Relaxed structures from a DFT study of Cl on Se's site in free-standing monolayer 1T-SnSe2

They can include metastable forms and reference structures, such as a clean host or a free molecule. Learned potentials proposed many of the starting structures, and made any amorphous part.

A slab (ClSe71Sn36, charge +2, net moment 1 μB), relaxed in r2SCAN+rVV10:
108
Lattice="22.8928 0 0 -11.4464 19.8258 0 0 0 19" pbc="T T F"
Se 3.885 4.447 7.829
Se 19.002 4.448 7.822
Se 11.445 17.545 7.837
Se 1.886 1.113 7.876
Se 5.739 1.105 7.898
Se 17.158 1.105 7.907
Se 21.01 1.111 7.88
Se 0.002 4.376 7.876
Se 7.664 4.421 7.948
Se -1.916 7.718 7.901
Se 1.922 7.718 7.906
Se 17.14 7.73 7.948
Se 0.004 11.02 7.937
Se -1.91 14.314 7.949
Se -7.628 17.608 7.9
Se -3.806 17.618 7.93
Se 3.814 17.618 7.943
Se 7.632 17.607 7.914
Se 9.554 1.118 7.952
Se 13.348 1.118 7.958
Se 11.449 4.423 7.987
Se 15.23 4.421 7.951
Se 5.752 7.731 7.955
Se 9.552 7.718 8.003
Se 13.342 7.717 8
Se -3.834 11.012 7.953
Se 3.839 11.014 7.963
Se 7.646 11.008 7.997
Se 11.446 11.001 8.004
Se 15.248 11.005 7.986
Se -5.731 14.299 7.951
Se 1.919 14.314 7.956
Se 5.737 14.301 7.967
Se 9.536 14.286 7.96
Se 13.356 14.284 7.951
Se 0.004 17.629 7.952
Sn 2.01 3.359 9.332
Sn 20.877 3.365 9.318
Sn 11.451 19.716 9.343
Sn 5.748 3.306 9.477
Sn 17.143 3.306 9.482
Sn -3.829 6.63 9.479
Sn 0.002 6.627 9.455
Sn 3.831 6.627 9.488
Sn -1.904 9.923 9.505
Sn 1.909 9.923 9.511
Sn -3.809 13.219 9.54
Sn 0.003 13.223 9.529
Sn -5.71 16.515 9.5
Sn -1.9 16.518 9.527
Sn 1.905 16.518 9.532
Sn 5.715 16.516 9.519
Sn 9.53 16.501 9.496
Sn 13.364 16.5 9.48
Sn -7.611 19.815 9.45
Sn -3.803 19.819 9.5
Sn 0.002 19.82 9.544
Sn 3.809 19.818 9.512
Sn 7.616 19.815 9.462
Sn 9.548 3.305 9.558
Sn 13.344 3.305 9.564
Sn 7.643 6.615 9.558
Sn 11.446 6.612 9.593
Sn 15.248 6.617 9.56
Sn -5.729 9.921 9.56
Sn 5.73 9.918 9.57
Sn 9.543 9.911 9.597
Sn 13.351 9.912 9.592
Sn -7.627 13.209 9.557
Sn 3.813 13.219 9.551
Sn 7.63 13.209 9.575
Sn 11.447 13.203 9.563
Cl 0.012 2.191 10.908
Se 3.758 2.213 11.007
Se 19.143 2.22 11.007
Se -1.888 5.443 11.003
Se 1.886 5.443 11.009
Se -9.573 18.771 11.011
Se 9.583 18.774 11.018
Se 7.598 2.19 11.097
Se 11.444 2.188 11.137
Se 15.295 2.193 11.104
Se 5.697 5.488 11.08
Se 17.199 5.491 11.077
Se -3.789 8.788 11.099
Se -0.001 8.784 11.08
Se 3.788 8.787 11.107
Se -5.71 12.124 11.134
Se -1.9 12.104 11.108
Se 1.899 12.104 11.114
Se 5.711 12.121 11.147
Se -3.82 15.432 11.105
Se 0 15.42 11.111
Se 3.82 15.432 11.118
Se -7.635 15.455 11.098
Se 7.639 15.454 11.113
Se 11.452 15.452 11.085
Se -5.743 18.736 11.074
Se -1.922 18.723 11.107
Se 1.92 18.723 11.112
Se 5.746 18.74 11.087
Se 9.526 5.494 11.152
Se 13.366 5.497 11.153
Se 7.618 8.803 11.157
Se 11.449 8.811 11.178
Se 15.279 8.807 11.151
Se 9.539 12.13 11.16
Se 13.361 12.133 11.153

A slab (ClSe71Sn36, charge +1), relaxed in r2SCAN+rVV10:
108
Lattice="22.8928 0 0 -11.4464 19.8258 0 0 0 19" pbc="T T F"
Se 5.722 1.101 7.948
Se 3.87 4.435 7.874
Se 7.648 4.404 7.943
Se 19.021 4.438 7.889
Se 1.905 7.705 7.944
Se 5.733 7.719 7.934
Se 9.547 7.709 7.946
Se 7.633 11.013 7.942
Se 11.451 11.008 7.945
Se 5.724 14.321 7.95
Se 9.535 14.306 7.933
Se 13.364 14.305 7.941
Se -7.631 17.625 7.947
Se 7.633 17.629 7.943
Se 11.448 17.563 7.873
Se 1.881 1.117 7.954
Se 9.54 1.102 7.967
Se 13.356 1.104 7.971
Se 17.173 1.105 7.956
Se 21.013 1.119 7.958
Se -0.001 4.372 7.959
Se 11.45 4.404 7.963
Se 15.248 4.407 7.958
Se -1.909 7.706 7.955
Se 13.354 7.71 7.958
Se 17.162 7.721 7.957
Se -3.816 11.012 7.969
Se -0.003 11.011 7.962
Se 3.814 11.013 7.95
Se 15.265 11.012 7.961
Se -5.722 14.318 7.965
Se -1.909 14.319 7.967
Se 1.906 14.32 7.959
Se -3.817 17.624 7.966
Se -0.001 17.625 7.968
Se 3.817 17.628 7.962
Sn 2.012 3.363 9.407
Sn 20.882 3.364 9.413
Sn 11.448 19.708 9.407
Sn 5.751 3.308 9.51
Sn 9.546 3.305 9.541
Sn 13.347 3.305 9.548
Sn 17.142 3.308 9.525
Sn 0.001 6.63 9.527
Sn 3.834 6.63 9.504
Sn 7.642 6.614 9.517
Sn 11.447 6.609 9.537
Sn 15.253 6.614 9.537
Sn 19.061 6.63 9.524
Sn -5.727 9.918 9.546
Sn -1.908 9.921 9.543
Sn 1.91 9.921 9.531
Sn 5.729 9.918 9.521
Sn 9.541 9.912 9.523
Sn 13.354 9.912 9.535
Sn -7.628 13.21 9.538
Sn -3.813 13.218 9.547
Sn 0.001 13.22 9.542
Sn 3.814 13.218 9.53
Sn 7.63 13.21 9.521
Sn 11.447 13.206 9.515
Sn -5.716 16.516 9.54
Sn -1.904 16.52 9.547
Sn 1.906 16.52 9.542
Sn 5.717 16.516 9.531
Sn 9.53 16.496 9.503
Sn 13.365 16.496 9.508
Sn -7.612 19.815 9.524
Sn -3.807 19.822 9.541
Sn 0.001 19.823 9.549
Sn 3.809 19.822 9.545
Sn 7.614 19.814 9.527
Cl 0.004 2.199 10.989
Se 3.77 2.219 11.065
Se 7.615 2.203 11.113
Se 11.445 2.201 11.127
Se 15.277 2.2 11.122
Se 19.128 2.216 11.074
Se -1.894 5.457 11.074
Se 1.903 5.459 11.065
Se 5.715 5.503 11.083
Se 9.532 5.509 11.111
Se 13.357 5.508 11.12
Se 17.181 5.501 11.102
Se -3.806 8.801 11.121
Se 0.005 8.802 11.116
Se 3.811 8.8 11.101
Se 7.628 8.81 11.099
Se 11.444 8.814 11.109
Se 15.263 8.81 11.119
Se -5.723 12.118 11.124
Se -1.904 12.114 11.123
Se 1.911 12.113 11.113
Se 5.724 12.116 11.104
Se 9.539 12.12 11.098
Se 13.35 12.121 11.108
Se -7.639 15.434 11.11
Se -3.817 15.423 11.124
Se 0.002 15.419 11.122
Se 3.82 15.419 11.113
Se 7.639 15.43 11.1
Se 11.446 15.43 11.081
Se -5.733 18.73 11.117
Se -1.911 18.724 11.125
Se 1.911 18.721 11.125
Se 5.734 18.725 11.116
Se -9.576 18.755 11.065
Se 9.578 18.752 11.064

A slab (ClSe71Sn36, net moment 1 μB), relaxed in r2SCAN+rVV10:
108
Lattice="22.8928 0 0 -11.4464 19.8258 0 0 0 19" pbc="T T F"
Se 1.872 1.096 7.929
Se 5.726 1.099 7.939
Se 17.158 1.086 7.945
Se 21.007 1.114 7.939
Se -0.022 4.376 7.928
Se 3.879 4.442 7.858
Se 7.639 4.408 7.938
Se 15.229 4.406 7.945
Se 19.022 4.439 7.866
Se -1.916 7.701 7.938
Se 1.908 7.713 7.936
Se 5.729 7.716 7.936
Se 17.157 7.724 7.946
Se 9.523 14.291 7.947
Se 13.36 14.302 7.948
Se -7.643 17.62 7.942
Se 7.612 17.62 7.946
Se 11.448 17.56 7.87
Se 9.536 1.089 7.968
Se 13.351 1.099 7.974
Se 11.451 4.407 7.962
Se 9.545 7.714 7.953
Se 13.344 7.703 7.956
Se -3.829 11.016 7.969
Se 0.005 11.021 7.968
Se 3.803 11.019 7.966
Se 7.635 11.019 7.961
Se 11.435 11.01 7.957
Se 15.266 11.017 7.964
Se -5.728 14.307 7.971
Se -1.909 14.319 7.982
Se 1.9 14.31 7.981
Se 5.719 14.317 7.973
Se -3.808 17.624 7.971
Se -0.012 17.621 7.982
Se 3.817 17.624 7.976
Sn 2.008 3.362 9.381
Sn 20.88 3.36 9.388
Sn 11.442 19.71 9.393
Sn 5.747 3.306 9.498
Sn 9.542 3.304 9.54
Sn 13.344 3.303 9.544
Sn 17.139 3.305 9.507
Sn -0.002 6.623 9.507
Sn 3.829 6.628 9.496
Sn 7.637 6.612 9.519
Sn 11.443 6.608 9.538
Sn 15.25 6.61 9.527
Sn 19.058 6.626 9.504
Sn -1.911 9.917 9.54
Sn 1.905 9.917 9.537
Sn 5.725 9.916 9.538
Sn 9.536 9.911 9.538
Sn 13.349 9.91 9.541
Sn 17.162 9.915 9.543
Sn 7.625 13.209 9.544
Sn 11.442 13.206 9.529
Sn 15.26 13.21 9.545
Sn -5.721 16.517 9.543
Sn 5.712 16.514 9.547
Sn 9.524 16.496 9.509
Sn 13.359 16.497 9.508
Sn -7.619 19.817 9.51
Sn -3.813 19.822 9.54
Sn 3.804 19.82 9.547
Sn 7.609 19.813 9.518
Sn -3.817 13.216 9.555
Sn -0.004 13.217 9.56
Sn 3.81 13.215 9.556
Sn -1.91 16.519 9.561
Sn 1.901 16.518 9.564
Sn -0.004 19.822 9.557
Cl -0.016 2.193 10.975
Se 1.902 5.47 11.05
Se 3.78 2.218 11.052
Se 7.6 2.201 11.108
Se 11.451 2.202 11.129
Se 15.268 2.199 11.116
Se 19.137 2.216 11.058
Se -1.903 5.45 11.051
Se 5.705 5.497 11.075
Se 9.531 5.516 11.113
Se 13.353 5.505 11.115
Se 17.182 5.508 11.086
Se -3.819 8.786 11.112
Se 0.008 8.788 11.111
Se 3.798 8.786 11.106
Se 7.634 8.801 11.112
Se 11.435 8.805 11.118
Se 15.269 8.802 11.117
Se -5.73 12.111 11.128
Se -1.909 12.114 11.132
Se 1.902 12.103 11.131
Se 5.724 12.12 11.128
Se 9.536 12.116 11.116
Se 13.35 12.126 11.118
Se -7.654 15.429 11.115
Se -3.817 15.419 11.134
Se -0.012 15.413 11.142
Se 3.825 15.417 11.137
Se 7.63 15.427 11.116
Se 11.452 15.431 11.089
Se -5.739 18.743 11.114
Se -1.921 18.725 11.133
Se 1.91 18.734 11.137
Se 5.729 18.728 11.12
Se -9.585 18.757 11.055
Se 9.578 18.77 11.06

A slab (ClSe71Sn36, charge +1), relaxed in HSE06:
108
Lattice="22.9362 0 0 -11.4681 19.8634 0 0 0 19" pbc="T T F"
Se 15.273 4.415 7.94
Se 19.057 4.447 7.864
Se 3.884 4.451 7.884
Se 17.193 7.742 7.942
Se 11.467 17.586 7.892
Se 1.883 1.118 7.963
Se 5.734 1.103 7.962
Se 9.558 1.101 7.98
Se 13.379 1.098 7.976
Se 17.203 1.097 7.952
Se 21.055 1.115 7.956
Se 0.004 4.382 7.954
Se 7.662 4.418 7.958
Se 11.466 4.414 7.964
Se -1.906 7.728 7.953
Se 1.915 7.729 7.967
Se 5.744 7.744 7.97
Se 9.558 7.731 7.97
Se 13.372 7.731 7.957
Se -3.819 11.039 7.981
Se 0.005 11.038 7.996
Se 3.825 11.039 8.004
Se 7.643 11.038 7.993
Se 11.464 11.033 7.974
Se 15.29 11.039 7.971
Se -5.732 14.345 7.987
Se -1.906 14.345 8.002
Se 1.914 14.344 8.011
Se 5.733 14.342 8.005
Se 9.547 14.328 7.975
Se 13.384 14.33 7.966
Se 3.824 17.649 7.995
Se 7.645 17.65 7.969
Se -7.646 17.655 7.966
Se -3.821 17.654 7.99
Se 0.002 17.65 7.999
Sn 2.021 3.373 9.391
Sn 20.917 3.372 9.379
Sn 11.468 19.741 9.399
Sn 5.764 3.314 9.508
Sn 9.566 3.312 9.534
Sn 13.373 3.312 9.525
Sn 17.174 3.314 9.489
Sn 0.001 6.643 9.515
Sn 3.841 6.645 9.515
Sn 7.656 6.627 9.529
Sn 11.469 6.622 9.529
Sn 15.282 6.627 9.506
Sn 19.097 6.644 9.49
Sn -5.739 9.937 9.531
Sn -1.912 9.94 9.543
Sn 9.559 9.931 9.547
Sn 13.379 9.931 9.533
Sn -7.642 13.234 9.543
Sn 11.469 13.23 9.536
Sn -5.726 16.547 9.547
Sn 9.546 16.526 9.521
Sn 13.391 16.526 9.516
Sn -7.627 19.853 9.521
Sn -3.814 19.86 9.543
Sn 3.815 19.859 9.54
Sn 7.627 19.852 9.517
Sn 1.913 9.94 9.557
Sn 5.74 9.937 9.559
Sn -3.82 13.243 9.556
Sn 0.001 13.245 9.573
Sn 3.821 13.243 9.576
Sn 7.644 13.234 9.562
Sn 5.727 16.547 9.559
Sn -1.908 16.551 9.565
Sn 1.909 16.551 9.571
Sn 0.001 19.861 9.55
Cl -0.003 2.206 10.965
Se 3.775 2.227 11.043
Se 19.16 2.23 11.03
Se -1.906 5.465 11.03
Se 1.901 5.465 11.043
Se -9.597 18.794 11.048
Se 9.595 18.795 11.047
Se 7.632 2.209 11.096
Se 11.472 2.211 11.102
Se 15.309 2.213 11.084
Se 5.724 5.509 11.075
Se 9.556 5.516 11.095
Se 13.389 5.517 11.084
Se 17.214 5.51 11.051
Se -3.818 8.808 11.088
Se -0.004 8.809 11.106
Se 3.815 8.81 11.112
Se 7.647 8.819 11.11
Se 11.473 8.824 11.099
Se 15.295 8.819 11.087
Se -5.735 12.133 11.109
Se -1.915 12.13 11.123
Se 1.909 12.132 11.135
Se 5.736 12.137 11.133
Se 9.564 12.14 11.114
Se 13.38 12.139 11.102
Se -7.653 15.461 11.103
Se -3.827 15.451 11.122
Se -0.001 15.451 11.136
Se 3.827 15.455 11.135
Se 7.656 15.465 11.115
Se 11.47 15.463 11.082
Se -5.745 18.768 11.104
Se -1.914 18.765 11.118
Se 1.917 18.768 11.119
Se 5.747 18.773 11.105

A slab (ClSe71Sn36, charge -1), relaxed in r2SCAN+rVV10:
108
Lattice="22.8928 0 0 -11.4464 19.8258 0 0 0 19" pbc="T T F"
Se 1.878 1.075 7.925
Se 5.726 1.098 7.939
Se 17.159 1.075 7.938
Se 21.008 1.114 7.935
Se -0.037 4.392 7.923
Se 3.888 4.448 7.857
Se 7.628 4.415 7.933
Se 15.219 4.416 7.944
Se 19.03 4.449 7.862
Se -1.914 7.69 7.942
Se 1.907 7.714 7.938
Se 5.729 7.703 7.933
Se 9.526 14.277 7.946
Se -7.653 17.628 7.945
Se 7.603 17.627 7.939
Se 11.46 17.562 7.866
Se 9.535 1.076 7.963
Se 13.349 1.1 7.968
Se 11.46 4.413 7.959
Se 9.546 7.715 7.955
Se 13.346 7.696 7.962
Se 17.156 7.727 7.953
Se -3.838 11.023 7.979
Se 0.013 11.026 7.972
Se 3.792 11.024 7.963
Se 7.644 11.023 7.96
Se 11.43 11.015 7.963
Se 15.275 11.022 7.975
Se -5.728 14.295 7.98
Se -1.913 14.316 7.988
Se 1.898 14.298 7.979
Se 5.719 14.315 7.969
Se 13.362 14.299 7.955
Se -3.8 17.628 7.973
Se -0.023 17.625 7.979
Se 3.826 17.629 7.968
Sn 2.005 3.36 9.381
Sn 20.878 3.361 9.383
Sn 11.442 19.707 9.388
Sn 5.745 3.306 9.497
Sn 9.541 3.304 9.536
Sn 13.344 3.304 9.54
Sn 17.14 3.305 9.504
Sn 0 6.619 9.511
Sn 3.828 6.626 9.496
Sn 7.636 6.612 9.518
Sn 11.443 6.608 9.541
Sn 15.251 6.61 9.532
Sn 19.059 6.625 9.507
Sn -1.91 9.914 9.549
Sn 1.905 9.916 9.54
Sn 5.724 9.915 9.536
Sn 9.536 9.91 9.541
Sn 7.626 13.209 9.542
Sn 11.442 13.207 9.534
Sn 5.713 16.514 9.542
Sn 9.525 16.497 9.507
Sn 13.359 16.498 9.511
Sn -7.621 19.821 9.514
Sn -3.814 19.822 9.541
Sn 3.804 19.821 9.54
Sn 7.609 19.813 9.512
Sn 13.349 9.911 9.552
Sn 17.163 9.915 9.555
Sn -3.818 13.216 9.566
Sn -0.004 13.216 9.563
Sn 3.809 13.214 9.552
Sn 15.26 13.211 9.556
Sn -5.723 16.519 9.551
Sn -1.91 16.519 9.563
Sn 1.902 16.518 9.558
Sn -0.005 19.822 9.552
Cl -0.027 2.185 10.968
Se 3.799 2.211 11.057
Se 7.592 2.198 11.107
Se 11.462 2.195 11.127
Se 15.259 2.194 11.113
Se 19.148 2.206 11.057
Se -1.902 5.446 11.053
Se 1.905 5.488 11.055
Se 5.707 5.498 11.074
Se 9.53 5.526 11.113
Se 13.352 5.503 11.117
Se 17.181 5.518 11.09
Se -3.828 8.777 11.122
Se 0.02 8.779 11.117
Se 3.791 8.78 11.106
Se 7.642 8.794 11.114
Se 11.423 8.798 11.125
Se 15.278 8.794 11.128
Se -5.729 12.112 11.14
Se -1.907 12.126 11.142
Se 1.905 12.104 11.132
Se 5.724 12.133 11.127
Se 9.534 12.116 11.119
Se 13.348 12.138 11.129
Se -7.666 15.426 11.124
Se -3.806 15.415 11.142
Se -0.018 15.41 11.143
Se 3.834 15.411 11.133
Se 7.621 15.423 11.114
Se 11.461 15.425 11.093
Se -1.919 18.728 11.132
Se 1.909 18.745 11.133
Se 5.729 18.728 11.113
Se -9.588 18.759 11.057
Se -5.74 18.758 11.119
Se 9.575 18.786 11.059

A slab (ClSe71Sn36, charge -1, net moment 2 μB), relaxed in r2SCAN+rVV10:
108
Lattice="22.8928 0 0 -11.4464 19.8258 0 0 0 19" pbc="T T F"
Se 1.88 1.117 7.948
Se 5.719 1.114 7.94
Se 17.17 1.108 7.932
Se 21.014 1.135 7.948
Se -0.015 4.365 7.95
Se 3.87 4.433 7.873
Se 7.634 4.405 7.934
Se 15.236 4.409 7.939
Se 19.031 4.437 7.872
Se -1.909 7.712 7.943
Se 1.904 7.722 7.94
Se 5.728 7.725 7.931
Se 9.542 7.726 7.943
Se 13.351 7.718 7.949
Se 17.159 7.739 7.946
Se 7.635 11.013 7.947
Se 11.44 11.01 7.948
Se 5.719 14.33 7.949
Se 9.533 14.307 7.931
Se 13.362 14.317 7.943
Se -7.641 17.621 7.944
Se 3.821 17.622 7.949
Se 7.62 17.621 7.931
Se 11.454 17.566 7.874
Se 9.535 1.105 7.953
Se 13.352 1.117 7.953
Se 11.452 4.406 7.95
Se -3.826 11.011 7.968
Se 0.004 11.01 7.961
Se 3.802 11.011 7.954
Se 15.27 11.015 7.963
Se -5.724 14.32 7.965
Se -1.913 14.33 7.966
Se 1.902 14.321 7.956
Se -3.813 17.621 7.961
Se -0.013 17.622 7.958
Sn 2.007 3.364 9.41
Sn 20.878 3.366 9.407
Sn 11.445 19.714 9.415
Sn 7.633 0.002 9.535
Sn 11.444 0.003 9.534
Sn 15.255 0.002 9.525
Sn 5.745 3.31 9.503
Sn 9.542 3.309 9.529
Sn 13.346 3.31 9.531
Sn 17.142 3.311 9.503
Sn 0 6.626 9.522
Sn 3.827 6.632 9.504
Sn 7.636 6.617 9.514
Sn 11.444 6.614 9.529
Sn 15.253 6.617 9.526
Sn 19.061 6.633 9.509
Sn -5.728 9.922 9.545
Sn -1.909 9.921 9.54
Sn 1.905 9.921 9.534
Sn 5.724 9.921 9.527
Sn 9.537 9.917 9.526
Sn 13.351 9.917 9.536
Sn -7.63 13.216 9.543
Sn -3.816 13.221 9.549
Sn -0.003 13.223 9.542
Sn 3.811 13.221 9.534
Sn 7.626 13.215 9.525
Sn 11.444 13.213 9.52
Sn -5.721 16.522 9.541
Sn -1.909 16.526 9.543
Sn 1.903 16.526 9.534
Sn 5.715 16.521 9.524
Sn 9.525 16.503 9.5
Sn 13.362 16.503 9.507
Sn -7.619 19.821 9.525
Sn 7.614 19.819 9.512
Cl -0.01 2.206 10.999
Se 3.786 2.234 11.069
Se 7.607 2.215 11.105
Se 11.452 2.211 11.113
Se 15.265 2.211 11.104
Se 19.127 2.228 11.063
Se -1.903 5.449 11.068
Se 1.903 5.467 11.071
Se 5.714 5.496 11.08
Se 9.531 5.512 11.106
Se 13.353 5.501 11.108
Se 17.177 5.503 11.089
Se -3.818 8.805 11.116
Se 0.009 8.808 11.116
Se 3.801 8.807 11.105
Se 7.634 8.816 11.102
Se 11.433 8.82 11.109
Se 15.267 8.815 11.116
Se -5.724 12.11 11.128
Se -1.907 12.117 11.127
Se 1.907 12.108 11.116
Se 5.72 12.12 11.113
Se 9.536 12.113 11.104
Se 13.346 12.122 11.115
Se -7.652 15.441 11.114
Se -3.811 15.433 11.124
Se -0.008 15.431 11.119
Se 3.824 15.431 11.11
Se 7.627 15.44 11.099
Se 11.45 15.439 11.082
Se -9.578 18.738 11.072
Se -5.735 18.735 11.119
Se -1.912 18.723 11.118
Se 1.909 18.731 11.113
Se 5.729 18.722 11.104
Se 9.567 18.749 11.068

A slab (ClSe71Sn36, charge -1), relaxed in r2SCAN+rVV10:
108
Lattice="22.8928 0 0 -11.4464 19.8258 0 0 0 19" pbc="T T F"
Se 1.848 1.132 7.932
Se 5.741 1.115 7.94
Se 17.138 1.113 7.94
Se 21.026 1.13 7.932
Se -0.008 4.35 7.929
Se 3.867 4.443 7.865
Se 7.638 4.388 7.939
Se 15.238 4.388 7.937
Se 19.014 4.44 7.868
Se -1.936 7.728 7.936
Se 1.922 7.729 7.937
Se 5.706 7.738 7.939
Se 9.55 7.725 7.949
Se 13.326 7.724 7.947
Se 17.171 7.736 7.936
Se 9.505 14.318 7.943
Se 13.37 14.319 7.941
Se -7.637 17.599 7.941
Se 7.62 17.599 7.942
Se 11.437 17.56 7.872
Se 9.515 1.109 7.966
Se 13.361 1.109 7.964
Se 11.438 4.407 7.956
Se -3.821 11.002 7.962
Se -0.007 11.02 7.967
Se 3.806 11.002 7.965
Se 7.622 11.019 7.96
Se 11.437 10.996 7.95
Se 15.254 11.019 7.956
Se -5.744 14.333 7.965
Se -1.898 14.332 7.974
Se 1.883 14.331 7.974
Se 5.728 14.331 7.967
Se -3.822 17.625 7.97
Se -0.008 17.605 7.975
Se 3.806 17.624 7.97
Sn 2.005 3.368 9.386
Sn 20.878 3.364 9.393
Sn 11.438 19.711 9.395
Sn 7.626 -0.001 9.543
Sn 11.438 0.001 9.55
Sn 15.25 -0.001 9.541
Sn 5.74 3.307 9.506
Sn 9.537 3.308 9.537
Sn 13.341 3.308 9.536
Sn 17.138 3.308 9.504
Sn -0.008 6.624 9.512
Sn 3.821 6.633 9.504
Sn 7.63 6.615 9.52
Sn 11.439 6.612 9.532
Sn 15.248 6.615 9.519
Sn 19.057 6.631 9.502
Sn -1.915 9.92 9.538
Sn 1.898 9.92 9.539
Sn 5.719 9.921 9.539
Sn 9.531 9.916 9.534
Sn 13.346 9.916 9.532
Sn 17.158 9.92 9.534
Sn -3.822 13.221 9.549
Sn 7.621 13.215 9.541
Sn 11.438 13.213 9.524
Sn 15.256 13.215 9.538
Sn -5.726 16.523 9.543
Sn 5.711 16.523 9.542
Sn 9.519 16.503 9.51
Sn 13.358 16.504 9.508
Sn -7.629 19.823 9.515
Sn 7.612 19.822 9.517
Sn -0.008 13.222 9.554
Sn 3.806 13.221 9.551
Sn -1.914 16.523 9.556
Sn 1.898 16.523 9.556
Cl -0.011 2.205 10.976
Se 7.609 2.208 11.11
Se 11.439 2.228 11.124
Se 15.269 2.208 11.109
Se 3.76 2.256 11.062
Se 19.115 2.254 11.063
Se -1.934 5.447 11.06
Se 1.918 5.446 11.06
Se 5.688 5.495 11.082
Se 9.544 5.503 11.111
Se 13.335 5.504 11.109
Se 17.188 5.496 11.082
Se -3.817 8.8 11.106
Se -0.008 8.822 11.114
Se 3.801 8.8 11.109
Se 7.623 8.828 11.112
Se 11.439 8.814 11.109
Se 15.255 8.828 11.109
Se -5.749 12.107 11.123
Se -1.902 12.103 11.128
Se 1.885 12.104 11.129
Se 5.733 12.108 11.127
Se 9.519 12.111 11.114
Se 13.36 12.111 11.112
Se -7.647 15.434 11.111
Se -3.828 15.441 11.13
Se -0.008 15.422 11.135
Se 3.812 15.442 11.131
Se 7.631 15.435 11.113
Se 11.439 15.453 11.087
Se -9.611 18.744 11.066
Se -5.723 18.723 11.119
Se -1.935 18.722 11.131
Se 1.919 18.723 11.13
Se 5.707 18.724 11.118
Se 9.594 18.745 11.066

A slab (ClSe71Sn36, charge -2, net moment 1 μB), relaxed in r2SCAN+rVV10:
108
Lattice="22.8928 0 0 -11.4464 19.8258 0 0 0 19" pbc="T T F"
Se 1.858 1.117 7.938
Se 5.74 1.113 7.945
Se 17.144 1.101 7.933
Se 21.028 1.13 7.936
Se -0.014 4.359 7.94
Se 3.872 4.44 7.882
Se 7.634 4.394 7.943
Se 15.231 4.395 7.936
Se 19.027 4.443 7.869
Se -1.928 7.712 7.94
Se 1.923 7.723 7.946
Se 5.713 7.721 7.943
Se 13.333 7.711 7.948
Se 17.172 7.734 7.941
Se 11.435 10.998 7.948
Se 9.513 14.3 7.935
Se 13.373 14.312 7.94
Se -7.642 17.606 7.939
Se 7.615 17.604 7.932
Se 11.452 17.562 7.867
Se 9.521 1.098 7.964
Se 13.36 1.108 7.963
Se 11.449 4.409 7.959
Se 9.552 7.72 7.952
Se -3.826 11.005 7.964
Se 0.005 11.019 7.968
Se 3.801 11.004 7.965
Se 7.633 11.017 7.958
Se 15.267 11.018 7.957
Se -5.738 14.317 7.963
Se -1.897 14.327 7.973
Se 1.888 14.317 7.969
Se 5.73 14.325 7.962
Se -3.81 17.627 7.967
Se -0.014 17.61 7.969
Se 3.817 17.625 7.961
Sn 2.002 3.361 9.414
Sn 20.877 3.364 9.399
Sn 11.442 19.706 9.397
Sn 11.442 -0.001 9.549
Sn 5.743 3.306 9.514
Sn 9.54 3.305 9.542
Sn 13.344 3.306 9.537
Sn 17.141 3.305 9.503
Sn -0.003 6.62 9.523
Sn 3.825 6.629 9.515
Sn 7.634 6.612 9.527
Sn 11.443 6.609 9.536
Sn 15.251 6.612 9.522
Sn 19.059 6.63 9.509
Sn -1.911 9.916 9.541
Sn 1.903 9.917 9.543
Sn 5.723 9.917 9.541
Sn 9.536 9.912 9.535
Sn 13.349 9.912 9.534
Sn 17.161 9.917 9.539
Sn -3.818 13.218 9.549
Sn 3.81 13.217 9.548
Sn 7.625 13.211 9.537
Sn 11.442 13.209 9.522
Sn 15.26 13.211 9.538
Sn -5.724 16.521 9.54
Sn 1.902 16.52 9.55
Sn 5.715 16.519 9.534
Sn 9.523 16.499 9.502
Sn 13.362 16.499 9.507
Sn -7.625 19.82 9.521
Sn -3.817 19.823 9.543
Sn 3.807 19.823 9.535
Sn 7.615 19.818 9.512
Sn -0.004 13.219 9.553
Sn -1.911 16.52 9.553
Cl -0.013 2.198 10.994
Se 3.783 2.237 11.078
Se 7.605 2.201 11.116
Se 11.453 2.216 11.128
Se 15.265 2.2 11.108
Se 19.125 2.236 11.066
Se -1.928 5.445 11.068
Se 1.919 5.465 11.079
Se 5.697 5.493 11.092
Se 9.546 5.511 11.118
Se 13.341 5.5 11.113
Se 17.189 5.501 11.087
Se -3.823 8.793 11.114
Se 0.004 8.812 11.123
Se 3.799 8.795 11.116
Se 7.636 8.82 11.118
Se 11.435 8.807 11.114
Se 15.266 8.819 11.114
Se -5.743 12.106 11.125
Se -1.9 12.111 11.131
Se 1.891 12.102 11.13
Se 5.735 12.118 11.128
Se 9.525 12.11 11.112
Se 13.36 12.118 11.114
Se -7.653 15.427 11.113
Se -3.817 15.433 11.13
Se -0.011 15.416 11.133
Se 3.825 15.434 11.127
Se 7.628 15.428 11.108
Se 11.45 15.443 11.086
Se -9.604 18.74 11.067
Se -5.724 18.73 11.122
Se -1.929 18.719 11.129
Se 1.922 18.729 11.128
Se 5.714 18.72 11.111
Se 9.589 18.751 11.066
